Relaxed structures from a DFT study of these cases:
- a 2-atom Co cluster on monolayer h-BN
- a single Co adatom on monolayer h-BN
- a 3-atom Co cluster on monolayer h-BN
- a 4-atom Co cluster on monolayer h-BN
- a 5-atom Co cluster on monolayer h-BN
- a 6-atom Co cluster on monolayer h-BN

They can include metastable forms and reference structures, such as a clean host or a free molecule. Learned potentials proposed many of the starting structures, and made any amorphous part.

A slab (B25CoN25, net moment 3 μB), relaxed in r2SCAN+rVV10:
51
Lattice="12.4975 0 0 6.2488 10.8232 0 0 0 18.5" pbc="T T F"
B 9.997 0 1.988
N 1.245 0.722 2.009
N 6.254 0.722 2.008
N 8.749 0.723 1.987
N 11.246 0.721 1.987
B 6.252 2.166 2.006
B 8.749 2.166 1.988
B 11.247 2.164 1.989
B 13.744 2.167 2.007
N 2.497 2.89 2.008
N 5.002 2.89 2.007
N 7.498 2.887 1.989
N 9.998 2.886 1.986
N 12.497 2.886 1.99
B 5 4.334 1.996
B 7.5 4.331 1.988
B 9.998 4.329 1.987
B 12.497 4.329 1.989
B 14.996 4.334 1.997
N 3.749 5.052 1.994
N 6.249 5.051 1.986
N 8.749 5.051 1.985
N 11.248 5.05 1.985
N 13.746 5.052 1.987
B 6.248 6.494 1.987
B 8.748 6.494 1.987
B 11.248 6.492 1.988
B 13.748 6.494 1.988
B 16.246 6.495 1.991
N 4.999 7.215 1.988
N 7.498 7.214 1.985
N 9.999 7.215 1.988
N 12.498 7.214 1.986
N 14.997 7.217 1.989
B 4.998 8.657 1.992
B 7.495 8.655 1.996
B 9.997 8.655 2.005
B 12.501 8.655 1.996
B 14.999 8.659 1.992
N 6.248 9.38 1.995
N 8.746 9.376 2.007
N 11.249 9.375 2.006
N 13.748 9.379 1.995
N 16.248 9.38 1.989
B 13.753 10.822 1.997
B 18.741 10.822 1.998
N 3.75 0.722 2.121
B 3.749 2.187 2.062
B 8.729 10.813 2.064
B 11.267 10.812 2.067
Co 3.759 0.706 4.244

A slab (B25CoN25, net moment 3 μB), relaxed in r2SCAN+rVV10:
51
Lattice="12.4975 0 0 6.2488 10.8232 0 0 0 18.5" pbc="T T F"
B 0.004 0.001 1.998
B 2.5 0 2.012
B 4.995 0.002 1.998
B 7.485 0.009 1.981
B 10.011 0.008 1.979
N 1.252 0.722 2.003
N 3.748 0.722 2.003
N 6.241 0.727 1.973
N 8.748 0.724 1.952
N 11.256 0.726 1.972
B 1.251 2.165 2
B 3.749 2.165 2.001
B 6.245 2.168 1.99
B 8.748 2.175 1.988
B 11.251 2.168 1.989
N 2.499 2.886 2
N 4.998 2.887 1.998
N 7.498 2.887 1.996
N 9.999 2.888 1.995
N 12.499 2.887 1.997
B 2.499 4.328 1.999
B 4.999 4.329 2.005
B 7.498 4.331 2.012
B 9.998 4.331 2.011
B 12.497 4.329 2.004
N 3.75 5.049 1.999
N 13.747 5.049 1.999
N 6.249 5.051 2.013
N 8.748 5.051 2.019
N 11.248 5.051 2.012
B 3.75 6.489 1.995
B 6.25 6.493 2.019
B 8.748 6.494 2.027
B 11.246 6.493 2.018
B 13.746 6.489 1.994
N 4.999 7.214 2.007
N 7.499 7.215 2.027
N 9.998 7.216 2.027
N 12.497 7.214 2.007
N 14.997 7.205 1.972
B 14.997 8.642 1.983
B 5.008 8.653 2.003
B 7.5 8.658 2.023
B 9.997 8.658 2.023
B 12.489 8.653 2.003
N 6.25 9.38 2.011
N 8.748 9.38 2.021
N 11.247 9.38 2.011
N 13.746 9.379 1.967
N 16.248 9.379 1.968
Co 14.989 10.114 3.813

A slab (B25CoN25, net moment 3 μB), relaxed in r2SCAN+rVV10:
51
Lattice="12.4975 0 0 6.2488 10.8232 0 0 0 18.5" pbc="T T F"
B 2.503 0.003 1.996
B 5 0 2.001
B 7.498 0.001 1.999
B 9.995 0.004 1.992
B 12.498 0.009 1.999
N 1.25 0.722 2.009
N 3.751 0.723 2.003
N 6.249 0.722 2
N 8.747 0.723 1.999
N 11.248 0.722 2.005
B 1.25 2.166 2.024
B 3.749 2.165 2.013
B 6.249 2.164 2.001
B 8.749 2.165 2.006
B 11.248 2.166 2.02
N 2.499 2.886 2.022
N 4.999 2.884 2.004
N 7.499 2.884 1.999
N 9.999 2.886 2.015
N 12.498 2.886 2.029
B 2.498 4.328 2.024
B 4.998 4.325 1.996
B 7.5 4.325 1.991
B 9.999 4.329 2.015
B 12.497 4.329 2.03
N 3.749 5.05 2.01
N 6.249 5.041 1.972
N 8.749 5.05 1.998
N 11.248 5.051 2.022
N 13.747 5.051 2.029
B 6.249 6.478 1.978
B 8.757 6.489 1.99
B 11.249 6.493 2.014
B 13.746 6.493 2.02
B 16.239 6.489 2
N 4.998 7.215 1.961
N 7.499 7.215 1.956
N 9.999 7.216 1.997
N 12.498 7.215 2.015
N 14.996 7.216 2.006
B 7.512 8.666 1.978
B 10.002 8.66 1.989
B 12.498 8.658 2.005
B 14.992 8.66 1.992
B 17.482 8.667 1.981
N 6.248 9.381 1.96
N 8.757 9.385 1.97
N 11.249 9.381 1.998
N 13.745 9.381 1.998
N 16.238 9.385 1.969
Co 6.274 7.932 3.806

A slab (B25CoN25, net moment 3 μB), relaxed in r2SCAN+rVV10:
51
Lattice="12.4975 0 0 6.2488 10.8232 0 0 0 18.5" pbc="T T F"
B 0.004 0.004 1.996
B 2.5 0 1.999
B 4.998 0 2
B 7.495 0.003 1.996
B 9.998 0.01 2.001
N 1.251 0.723 1.999
N 3.749 0.722 1.999
N 6.247 0.723 1.999
N 8.748 0.723 2.004
N 11.248 0.723 2.004
B 1.249 2.165 2.005
B 3.749 2.164 2
B 6.25 2.165 2.005
B 8.748 2.166 2.012
B 11.248 2.166 2.012
N 2.499 2.884 1.999
N 5 2.884 1.999
N 7.499 2.887 2.01
N 9.998 2.886 2.015
N 12.497 2.887 2.009
B 2.498 4.325 1.997
B 5 4.325 1.996
B 7.5 4.329 2.013
B 9.998 4.329 2.018
B 12.496 4.328 2.013
N 3.749 5.04 1.979
N 6.25 5.05 2.004
N 8.749 5.051 2.015
N 11.247 5.051 2.016
N 13.746 5.05 2.005
B 3.749 6.477 1.989
B 6.258 6.489 2.002
B 8.75 6.493 2.013
B 11.246 6.493 2.013
B 13.738 6.489 2.002
N 5 7.215 1.972
N 7.5 7.215 2.004
N 9.998 7.215 2.01
N 12.497 7.215 2.005
N 14.996 7.215 1.973
B 5.014 8.667 1.99
B 7.503 8.66 1.996
B 9.998 8.658 2.005
B 12.493 8.66 1.996
B 14.982 8.667 1.989
N 6.258 9.386 1.979
N 8.75 9.38 1.999
N 11.246 9.38 1.999
N 13.738 9.385 1.978
N 16.247 9.381 1.971
Co 16.253 7.943 3.818

A slab (B25CoN25, net moment 3 μB), relaxed in PBEsol:
51
Lattice="12.5185 0 0 6.2592 10.8413 0 0 0 18.5311" pbc="T T F"
B 0.004 0.003 2.002
B 2.504 0.001 2.002
B 5.006 0.001 2.001
B 7.507 0.003 2.002
B 10.015 0.013 2.002
N 1.253 0.724 2.002
N 3.755 0.722 2
N 6.258 0.724 2.002
N 8.762 0.725 2.007
N 11.268 0.725 2.008
B 1.253 2.168 2.007
B 3.755 2.167 2.001
B 6.258 2.167 2.006
B 8.763 2.171 2.014
B 11.267 2.171 2.015
N 2.503 2.889 2.002
N 5.008 2.889 2.002
N 7.51 2.89 2.012
N 10.015 2.892 2.018
N 12.52 2.89 2.013
B 2.503 4.331 2.002
B 5.008 4.331 2.002
B 7.513 4.334 2.014
B 10.015 4.337 2.019
B 12.517 4.335 2.015
N 3.756 5.046 1.99
N 6.261 5.057 2.007
N 8.763 5.059 2.018
N 11.267 5.059 2.018
N 13.769 5.058 2.008
B 3.756 6.486 2.002
B 6.271 6.498 2.002
B 8.766 6.504 2.015
B 11.264 6.504 2.015
B 13.759 6.498 2.003
N 5.011 7.226 1.966
N 7.513 7.227 2.008
N 10.015 7.229 2.012
N 12.516 7.228 2.008
N 15.019 7.226 1.967
B 5.024 8.682 2.001
B 7.516 8.675 2.002
B 10.015 8.674 2.006
B 12.513 8.675 2.002
B 15.006 8.683 2.001
N 6.271 9.402 1.99
N 8.765 9.397 2.002
N 11.265 9.397 2.002
N 13.759 9.402 1.99
N 16.274 9.4 1.966
Co 16.277 7.953 3.708

A slab (B25CoN25, net moment 3 μB), relaxed in rev-vdW-DF2:
51
Lattice="12.5465 0 0 6.2732 10.8656 0 0 0 18.5725" pbc="T T F"
B 0.004 0.004 2.004
B 2.51 0.001 2.007
B 5.018 0.001 2.007
B 7.524 0.003 2.004
B 10.037 0.01 2.009
N 1.256 0.726 2.006
N 3.764 0.725 2.006
N 6.272 0.726 2.007
N 8.782 0.725 2.012
N 11.292 0.726 2.011
B 1.254 2.174 2.012
B 3.764 2.172 2.007
B 6.274 2.174 2.013
B 8.782 2.175 2.02
B 11.292 2.175 2.02
N 2.509 2.896 2.007
N 5.019 2.896 2.007
N 7.529 2.898 2.017
N 10.037 2.898 2.023
N 12.546 2.898 2.017
B 2.508 4.342 2.004
B 5.02 4.342 2.004
B 7.529 4.345 2.02
B 10.037 4.346 2.026
B 12.545 4.345 2.021
N 3.764 5.06 1.986
N 6.274 5.07 2.012
N 8.783 5.071 2.023
N 11.291 5.071 2.023
N 13.8 5.07 2.012
B 3.764 6.502 1.997
B 6.282 6.514 2.009
B 8.784 6.519 2.02
B 11.29 6.519 2.021
B 13.792 6.514 2.01
N 5.02 7.243 1.979
N 7.529 7.243 2.012
N 10.037 7.243 2.018
N 12.546 7.243 2.012
N 15.055 7.243 1.98
B 5.034 8.701 1.998
B 7.532 8.694 2.004
B 10.037 8.692 2.013
B 12.542 8.694 2.004
B 15.041 8.701 1.997
N 6.283 9.422 1.986
N 8.785 9.417 2.006
N 11.29 9.417 2.007
N 13.792 9.422 1.986
N 16.31 9.418 1.979
Co 16.317 7.974 3.833

A slab (B25Co2N25, net moment 4 μB), relaxed in r2SCAN+rVV10:
52
Lattice="12.4975 0 0 6.2488 10.8232 0 0 0 18.5" pbc="T T F"
N 1.25 0.722 1.991
N 3.742 0.723 2.005
N 8.766 0.726 2.009
N 11.256 0.723 1.987
B 1.25 2.165 1.98
B 3.745 2.167 1.995
B 6.245 2.178 2.022
B 8.753 2.173 1.999
B 11.252 2.168 1.974
N 2.499 2.887 1.981
N 4.995 2.89 1.997
N 7.498 2.888 1.99
N 10.002 2.89 1.971
N 12.499 2.887 1.969
B 4.997 4.334 1.991
B 7.499 4.332 1.989
B 9.999 4.332 1.974
B 12.498 4.331 1.968
B 14.996 4.331 1.977
N 3.748 5.052 1.983
N 6.248 5.051 1.993
N 8.749 5.051 1.983
N 11.248 5.051 1.968
N 13.747 5.05 1.968
B 3.748 6.494 1.99
B 6.249 6.494 2
B 8.748 6.494 1.993
B 11.248 6.493 1.978
B 13.747 6.493 1.975
N 4.999 7.214 2.004
N 7.498 7.215 2.002
N 9.998 7.214 1.993
N 12.497 7.213 1.974
N 14.997 7.213 1.983
B 5.001 8.656 2.016
B 7.498 8.657 2.007
B 9.996 8.655 2.01
B 12.501 8.654 2.005
B 14.993 8.654 2.012
N 6.25 9.379 2.008
N 8.747 9.379 2.008
N 11.245 9.377 2.025
N 13.746 9.368 2.021
N 16.248 9.377 2.028
B 6.253 10.822 1.996
B 8.743 10.821 2.002
B 11.23 10.817 2.028
B 16.259 10.82 2.004
N 6.231 0.727 2.072
B 13.755 10.814 2.202
Co 6.656 0.551 4.16
Co 8.852 0.449 4.303

A slab (B25Co2N25, net moment 4 μB), relaxed in r2SCAN+rVV10:
52
Lattice="12.4975 0 0 6.2488 10.8232 0 0 0 18.5" pbc="T T F"
B 0 0.001 1.978
B 2.495 -0.001 2.011
B 5.002 0.012 2.001
B 7.503 0.002 1.976
B 10 0 1.971
N 1.248 0.723 1.984
N 3.748 0.725 2.019
N 6.254 0.728 1.987
N 8.75 0.722 1.972
N 11.248 0.722 1.972
B 1.25 2.164 1.99
B 3.748 2.167 2.009
B 6.249 2.169 1.993
B 8.749 2.164 1.982
B 11.249 2.163 1.98
N 2.499 2.887 2
N 4.999 2.887 2.003
N 7.499 2.886 1.99
N 9.998 2.885 1.984
N 12.498 2.885 1.984
B 2.499 4.329 1.997
B 4.997 4.33 2.002
B 7.494 4.326 2.001
B 9.998 4.324 1.999
B 12.501 4.325 1.993
N 8.746 5.044 2.007
N 11.249 5.045 2.002
N 3.748 5.051 1.998
N 6.247 5.051 2.004
N 13.747 5.05 1.992
B 3.749 6.494 1.99
B 6.245 6.494 2.007
B 8.733 6.482 2.029
B 11.259 6.483 2.026
B 13.75 6.493 1.989
N 4.997 7.215 1.99
N 7.494 7.215 2.024
N 12.499 7.215 1.992
N 14.997 7.216 1.982
B 4.999 8.659 1.979
B 7.496 8.664 2.008
B 12.506 8.659 2.001
B 15 8.658 1.976
N 6.246 9.381 1.976
N 8.739 9.385 2.025
N 11.26 9.392 2.011
N 13.752 9.382 1.974
N 16.248 9.38 1.97
N 9.994 7.197 2.078
B 9.995 8.67 2.195
Co 10.044 7.681 4.158
Co 11.118 9.58 4.382

A slab (B25Co2N25, net moment 4 μB), relaxed in r2SCAN+rVV10:
52
Lattice="12.4975 0 0 6.2488 10.8232 0 0 0 18.5" pbc="T T F"
N 8.748 5.05 1.947
N 11.248 5.05 1.948
N 9.998 7.217 1.945
B 0 0 2.011
B 2.499 0.001 2.023
B 4.999 0.002 2.022
B 7.498 0 2.01
N 1.25 0.722 2.021
N 3.749 0.722 2.031
N 6.249 0.722 2.02
N 8.748 0.719 2.001
N 11.248 0.719 2.001
B 1.251 2.164 2.023
B 3.749 2.165 2.035
B 6.247 2.164 2.023
B 8.747 2.159 1.991
B 11.249 2.159 1.991
N 2.5 2.886 2.032
N 4.999 2.886 2.032
N 7.498 2.885 2.005
N 9.998 2.873 1.962
N 12.498 2.885 2.006
B 2.501 4.329 2.024
B 4.998 4.329 2.024
B 7.489 4.324 1.998
B 9.998 4.309 1.962
B 12.507 4.324 1.998
N 3.749 5.051 2.022
N 6.248 5.051 2.007
N 13.748 5.051 2.007
B 3.749 6.494 2.012
B 6.244 6.496 1.993
B 8.73 6.505 1.969
B 11.265 6.505 1.967
B 13.752 6.496 1.993
N 4.997 7.216 2.003
N 7.487 7.222 1.965
N 12.509 7.222 1.964
N 14.999 7.216 2.003
B 7.494 8.662 1.993
B 9.998 8.669 1.997
B 12.502 8.662 1.992
B 14.998 8.659 2.002
B 17.495 8.659 2.002
N 6.247 9.382 2.002
N 8.748 9.381 2.006
N 11.248 9.381 2.005
N 13.749 9.382 2.002
N 16.247 9.38 2.002
B 16.247 10.822 2.001
Co 9.996 5.774 3.697
Co 9.958 5.873 5.867

A slab (B25Co2N25, net moment 4 μB), relaxed in PBEsol:
52
Lattice="12.5185 0 0 6.2592 10.8413 0 0 0 18.5311" pbc="T T F"
B 2.496 0.004 2.009
B 5.006 0.026 2.027
B 7.518 0 2.007
B 10.017 0 1.97
B 12.517 0.001 1.969
N 1.249 0.725 1.973
N 3.751 0.729 2.006
N 6.263 0.728 2.01
N 8.765 0.724 1.976
N 11.267 0.723 1.964
B 1.252 2.169 1.971
B 3.753 2.174 1.988
B 6.26 2.173 1.993
B 8.764 2.168 1.979
B 11.268 2.167 1.973
N 2.503 2.892 1.975
N 5.007 2.892 1.985
N 7.511 2.891 1.987
N 10.015 2.888 1.98
N 12.519 2.887 1.975
B 2.504 4.336 1.974
B 5.005 4.337 1.978
B 7.507 4.333 1.996
B 10.019 4.33 2.014
B 12.522 4.33 2.002
N 11.269 5.044 2.047
N 3.756 5.059 1.97
N 6.258 5.059 1.986
N 8.76 5.053 2.017
N 13.773 5.054 1.982
B 3.755 6.505 1.971
B 6.253 6.504 1.987
B 8.739 6.493 2.033
B 13.777 6.501 1.982
N 5.006 7.228 1.972
N 7.503 7.229 2.009
N 12.534 7.218 1.998
N 15.027 7.228 1.978
B 5.007 8.673 1.968
B 7.504 8.678 2.009
B 15.029 8.673 1.995
N 6.256 9.398 1.971
N 8.748 9.405 2.047
N 13.785 9.401 2.039
N 16.278 9.397 1.969
B 11.288 6.493 2.126
N 10.005 7.216 2.069
B 12.539 8.661 2.122
N 11.272 9.41 2.059
B 9.994 8.686 2.184
Co 10.338 7.311 4.025
Co 11.38 9.093 4.019

A slab (B25Co2N25, net moment 4 μB), relaxed in rev-vdW-DF2:
52
Lattice="12.5465 0 0 6.2732 10.8656 0 0 0 18.5725" pbc="T T F"
B 0 0.002 2.004
B 2.508 0.004 2.019
B 5.021 0.003 1.993
B 7.529 0.001 1.992
B 10.037 0.001 1.997
N 1.253 0.726 2.008
N 3.764 0.725 2.014
N 6.276 0.727 1.989
N 8.784 0.725 1.998
N 11.292 0.725 2.003
B 1.255 2.173 2.007
B 3.764 2.172 2.005
B 6.273 2.173 1.992
B 8.783 2.172 2.002
B 11.293 2.172 2.009
N 2.509 2.897 2.005
N 5.018 2.897 1.994
N 7.528 2.897 1.996
N 10.038 2.897 2.011
N 12.547 2.897 2.009
B 2.509 4.345 2.002
B 5.017 4.345 1.995
B 7.524 4.342 2.001
B 10.039 4.342 2.02
B 12.55 4.343 2.015
N 3.763 5.07 1.994
N 6.272 5.07 1.998
N 8.781 5.066 2.012
N 11.293 5.066 2.03
N 13.802 5.07 2.006
B 3.763 6.519 1.991
B 6.268 6.518 2.002
B 8.765 6.506 2.036
B 13.804 6.519 1.998
N 5.017 7.244 1.993
N 7.524 7.243 2.017
N 12.549 7.244 1.998
N 15.056 7.244 1.987
B 7.525 8.698 2.017
B 12.548 8.697 1.991
B 15.056 8.693 1.989
B 17.564 8.693 1.994
N 6.272 9.418 2
N 8.776 9.422 2.033
N 11.3 9.424 1.98
N 13.803 9.417 1.989
N 16.311 9.417 1.99
B 11.309 6.509 2.053
N 10.035 7.236 2.1
B 10.042 8.715 2.112
Co 9.986 7.691 4.144
Co 10.726 8.543 5.792

A slab (B25Co2N25, net moment 4 μB), relaxed in PBEsol:
52
Lattice="12.5185 0 0 6.2592 10.8413 0 0 0 18.5311" pbc="T T F"
B 0 0 2.005
B 2.503 0.002 2.019
B 5.008 0.002 2.018
B 7.511 0 2.003
N 1.252 0.723 2.015
N 3.756 0.723 2.025
N 6.259 0.723 2.014
N 8.762 0.72 1.995
N 11.267 0.719 1.996
B 1.253 2.167 2.02
B 3.756 2.168 2.028
B 6.258 2.167 2.018
B 8.762 2.161 1.993
B 11.268 2.161 1.994
N 2.504 2.891 2.027
N 5.007 2.891 2.026
N 7.511 2.889 2.009
N 10.015 2.874 1.973
N 12.519 2.89 2.01
B 2.505 4.336 2.022
B 5.006 4.336 2.022
B 7.5 4.33 2.012
B 10.015 4.312 1.989
B 12.529 4.33 2.013
N 3.756 5.059 2.018
N 6.258 5.059 2.013
N 8.762 5.058 1.974
N 11.267 5.058 1.976
N 13.771 5.06 2.013
B 3.756 6.505 2.008
B 6.254 6.508 2
B 8.743 6.517 2
B 11.287 6.518 1.996
B 13.776 6.508 1.998
N 5.004 7.229 2.001
N 7.496 7.236 1.983
N 10.015 7.23 1.968
N 12.533 7.236 1.979
N 15.025 7.229 2
B 7.506 8.677 1.998
B 10.015 8.686 2.009
B 12.524 8.677 1.995
B 15.024 8.674 1.997
B 17.525 8.674 1.998
N 6.257 9.398 1.999
N 8.762 9.397 2.01
N 11.268 9.397 2.008
N 13.773 9.398 1.997
N 16.274 9.396 1.995
B 16.274 10.84 1.995
Co 10.009 5.799 3.656
Co 9.98 5.882 5.678

A slab (B25Co2N25, net moment 4 μB), relaxed in rev-vdW-DF2:
52
Lattice="12.5465 0 0 6.2732 10.8656 0 0 0 18.5725" pbc="T T F"
B 0 0 2.015
B 2.509 0.001 2.029
B 5.019 0.002 2.028
B 7.528 0 2.014
N 1.255 0.724 2.026
N 3.764 0.724 2.036
N 6.273 0.724 2.025
N 8.782 0.722 2.005
N 11.293 0.722 2.006
B 1.256 2.172 2.029
B 3.764 2.173 2.04
B 6.272 2.172 2.028
B 8.782 2.167 1.997
B 11.293 2.167 1.998
N 2.509 2.897 2.037
N 5.018 2.897 2.037
N 7.528 2.896 2.013
N 10.037 2.883 1.97
N 12.547 2.897 2.014
B 2.511 4.346 2.03
B 5.017 4.346 2.03
B 7.518 4.34 2.01
B 10.037 4.325 1.977
B 12.556 4.341 2.011
N 3.764 5.07 2.027
N 6.272 5.071 2.016
N 8.782 5.069 1.966
N 11.292 5.07 1.968
N 13.802 5.071 2.016
B 3.764 6.519 2.017
B 6.268 6.522 2.002
B 8.764 6.53 1.988
B 11.31 6.531 1.983
B 13.806 6.522 2
N 5.016 7.245 2.009
N 10.038 7.245 1.963
N 15.058 7.245 2.008
N 7.515 7.251 1.976
N 12.559 7.251 1.973
B 7.523 8.696 2.001
B 10.037 8.704 2.008
B 12.551 8.696 1.998
B 15.057 8.693 2.007
B 17.564 8.693 2.008
N 6.271 9.419 2.008
N 8.782 9.418 2.014
N 11.293 9.418 2.012
N 13.803 9.419 2.006
N 16.31 9.417 2.007
B 16.31 10.864 2.005
Co 10.03 5.81 3.72
Co 9.986 5.903 5.762

A slab (B25Co3N25, net moment 5 μB), relaxed in r2SCAN+rVV10:
53
Lattice="12.4975 0 0 6.2488 10.8232 0 0 0 18.5" pbc="T T F"
B 5 -0.001 1.945
N 6.249 0.718 1.944
N 8.748 0.717 1.936
B 13.748 6.495 1.941
N 12.502 7.218 1.937
N 14.994 7.217 1.942
B 12.5 8.66 1.933
B 14.995 8.659 1.933
N 11.251 9.383 1.945
N 13.747 9.38 1.92
N 16.244 9.382 1.941
B 13.747 10.821 1.932
B 16.246 10.822 1.941
B 2.501 0.004 1.974
B 12.496 0.004 1.977
N 1.25 0.723 1.969
N 3.75 0.721 1.959
N 11.247 0.721 1.957
B 1.249 2.165 1.963
B 3.746 2.161 1.974
B 6.252 2.157 1.997
B 8.745 2.156 1.985
B 11.25 2.161 1.966
N 2.498 2.886 1.97
N 4.996 2.879 2.005
N 7.498 2.868 2.046
N 10 2.878 1.983
N 12.498 2.886 1.962
B 4.98 4.318 2.04
B 10.015 4.319 1.988
B 12.502 4.329 1.966
B 14.993 4.329 1.978
N 8.764 5.042 2.021
N 3.742 5.052 2.016
N 11.257 5.053 1.984
N 13.748 5.051 1.957
B 11.254 6.501 1.986
B 16.242 6.501 2.006
N 10.013 7.225 2.048
B 7.499 8.681 2.039
B 10.006 8.66 1.998
B 17.488 8.659 2.005
N 6.245 9.386 2.014
N 8.753 9.387 2.004
N 6.229 5.038 2.143
N 4.982 7.225 2.064
N 7.5 7.239 2.144
B 7.504 4.311 2.216
B 8.768 6.498 2.217
B 6.226 6.507 2.285
Co 8.725 5.061 4.063
Co 6.384 5.138 4.214
Co 7.486 7.049 4.212

A slab (B25Co3N25, net moment 7 μB), relaxed in r2SCAN+rVV10:
53
Lattice="12.4975 0 0 6.2488 10.8232 0 0 0 18.5" pbc="T T F"
B 10.015 0.01 1.943
N 6.237 0.728 1.946
N 8.749 0.723 1.929
N 16.247 9.381 1.946
B 0.006 0.002 1.988
B 2.5 0 2.014
B 4.994 0.002 1.991
B 7.48 0.011 1.957
N 1.252 0.722 2.002
N 3.747 0.722 2.002
N 11.259 0.728 1.952
B 1.251 2.165 2.001
B 3.748 2.165 2
B 6.245 2.168 1.98
B 8.748 2.176 1.985
B 11.252 2.169 1.983
N 2.5 2.886 2.002
N 4.998 2.888 1.997
N 7.498 2.887 1.995
N 9.999 2.887 1.997
N 12.499 2.888 2
B 2.5 4.328 2.003
B 4.999 4.329 2.01
B 7.498 4.331 2.022
B 9.998 4.331 2.024
B 12.498 4.329 2.014
N 3.75 5.048 2.001
N 13.747 5.048 2.005
N 6.249 5.051 2.022
N 8.748 5.051 2.035
N 11.248 5.051 2.027
B 3.75 6.488 1.989
B 6.25 6.493 2.027
B 8.748 6.494 2.044
B 11.247 6.493 2.037
B 13.747 6.488 1.995
N 4.999 7.215 2.007
N 7.498 7.215 2.039
N 9.998 7.215 2.046
N 12.498 7.215 2.021
N 14.997 7.201 1.954
B 14.997 8.636 1.971
B 5.009 8.653 2
B 7.5 8.658 2.029
B 9.997 8.658 2.036
B 12.488 8.653 2.016
N 6.25 9.38 2.006
N 8.748 9.38 2.029
N 11.247 9.38 2.018
N 13.748 9.38 1.962
Co 15.008 10.123 3.699
Co 15.173 8.698 5.546
Co 14.33 10.803 5.746

A slab (B25Co3N25, net moment 5 μB), relaxed in r2SCAN+rVV10:
53
Lattice="12.4975 0 0 6.2488 10.8232 0 0 0 18.5" pbc="T T F"
N 8.751 0.722 1.943
B 8.751 2.164 1.938
N 7.501 2.887 1.937
N 9.998 2.887 1.938
B 7.499 4.329 1.943
B 9.999 4.328 1.948
N 8.748 5.049 1.949
N 6.249 5.051 1.948
B 9.999 0 1.956
B 12.496 0.009 2.032
N 6.259 0.725 1.984
N 11.245 0.723 1.965
B 3.752 2.184 2.033
B 6.255 2.168 1.964
B 11.247 2.166 1.958
B 13.739 2.164 2.036
N 2.497 2.891 2.041
N 5.005 2.893 1.979
N 12.494 2.889 1.972
B 5 4.334 1.968
B 12.497 4.329 1.968
B 14.995 4.332 2.001
N 11.248 5.049 1.958
N 3.749 5.052 1.979
N 13.747 5.052 1.98
B 6.244 6.489 1.966
B 8.75 6.487 1.986
B 11.251 6.489 1.987
B 13.747 6.494 1.978
B 16.245 6.494 1.971
N 4.998 7.215 1.971
N 7.496 7.207 1.986
N 10 7.207 2.017
N 12.498 7.214 1.987
N 14.997 7.215 1.972
B 7.48 8.642 2.048
B 12.499 8.657 2.001
B 14.997 8.658 1.968
B 17.492 8.658 1.988
N 6.245 9.379 2.032
N 11.251 9.377 2.044
N 13.749 9.379 1.973
N 16.246 9.379 1.966
B 13.754 10.822 1.966
N 1.234 0.731 2.091
N 3.766 0.738 2.091
B 10.008 8.643 2.112
B 11.266 10.821 2.063
N 8.739 9.358 2.172
B 2.487 0.019 2.346
Co 3.695 0.66 4.123
Co 8.675 9.556 4.197
Co 9.343 10.542 6.053

A slab (B25Co3N25, net moment 5 μB), relaxed in r2SCAN+rVV10:
53
Lattice="12.4975 0 0 6.2488 10.8232 0 0 0 18.5" pbc="T T F"
B 2.501 0.002 1.93
B 4.998 0.002 1.935
N 1.253 0.724 1.944
N 3.749 0.722 1.922
B 1.251 2.164 1.948
B 3.749 2.162 1.937
N 2.499 2.882 1.945
N 4.999 2.882 1.946
B 9.998 8.66 1.936
N 8.752 9.382 1.93
N 11.244 9.382 1.937
B 0.008 0.002 2.001
B 7.491 0.002 2.014
N 6.246 0.724 1.952
N 8.745 0.727 2.033
N 11.251 0.727 2.024
B 6.248 2.164 1.952
B 8.747 2.168 1.993
B 11.249 2.168 1.988
N 7.499 2.885 1.97
N 9.998 2.887 1.984
N 12.497 2.885 1.965
B 2.502 4.322 1.994
B 4.996 4.321 1.993
B 7.501 4.325 1.973
B 9.998 4.329 1.97
B 12.494 4.325 1.972
N 6.252 5.043 1.987
N 13.744 5.043 1.989
N 8.749 5.05 1.968
N 11.246 5.05 1.969
B 6.266 6.484 1.987
B 8.753 6.494 1.966
B 11.243 6.493 1.97
B 13.729 6.483 2.001
N 5.016 7.207 2.025
N 7.507 7.217 1.982
N 9.998 7.216 1.954
N 12.489 7.217 1.994
B 7.505 8.666 1.978
B 12.492 8.666 1.993
N 6.266 9.391 2.037
B 9.998 0.019 2.067
N 3.749 5.033 2.052
N 14.978 7.206 2.059
N 13.73 9.391 2.057
B 3.751 6.479 2.208
B 5.024 8.663 2.228
N 16.248 9.402 2.185
B 14.972 8.664 2.253
Co 4.985 7.271 4.064
Co 15.065 7.286 4.098
Co 16.263 9.145 4.304

A slab (B25Co3N25, net moment 5 μB), relaxed in r2SCAN+rVV10:
53
Lattice="12.4975 0 0 6.2488 10.8232 0 0 0 18.5" pbc="T T F"
B 8.748 2.166 1.944
N 7.502 2.888 1.942
N 9.994 2.888 1.942
B 7.501 4.33 1.931
B 9.996 4.33 1.933
N 6.253 5.053 1.933
N 8.748 5.051 1.922
N 11.244 5.053 1.937
B 6.251 6.494 1.943
B 8.748 6.492 1.94
B 11.246 6.494 1.947
N 7.498 7.212 1.949
N 6.256 0.722 2.008
N 8.748 0.722 1.96
N 11.24 0.722 2.001
B 6.255 2.17 1.995
B 11.242 2.171 1.994
N 2.5 2.904 1.992
N 5.016 2.895 2.036
N 12.481 2.895 2.04
B 5.008 4.331 1.977
B 12.488 4.331 1.98
B 14.997 4.348 1.971
N 3.755 5.057 1.974
N 13.741 5.057 1.975
B 3.751 6.498 1.964
B 13.745 6.498 1.966
N 5 7.215 1.961
N 9.998 7.212 1.952
N 12.497 7.216 1.964
N 14.997 7.216 1.964
B 4.997 8.655 1.982
B 7.502 8.651 2.013
B 9.995 8.651 2.018
B 12.5 8.655 1.987
B 14.997 8.658 1.967
N 6.246 9.373 2.02
N 11.251 9.374 2.028
N 13.748 9.379 1.976
N 16.246 9.379 1.973
B 11.266 10.813 2.049
B 13.752 10.822 1.978
B 16.242 10.822 1.975
B 18.727 10.813 2.036
N 1.23 0.711 2.131
N 8.748 9.36 2.074
N 3.77 0.711 2.154
B 3.762 2.181 2.208
B 13.735 2.179 2.205
B 8.747 10.797 2.29
Co 2.507 2.864 4.025
Co 1.391 0.788 4.195
Co 3.593 0.813 4.231
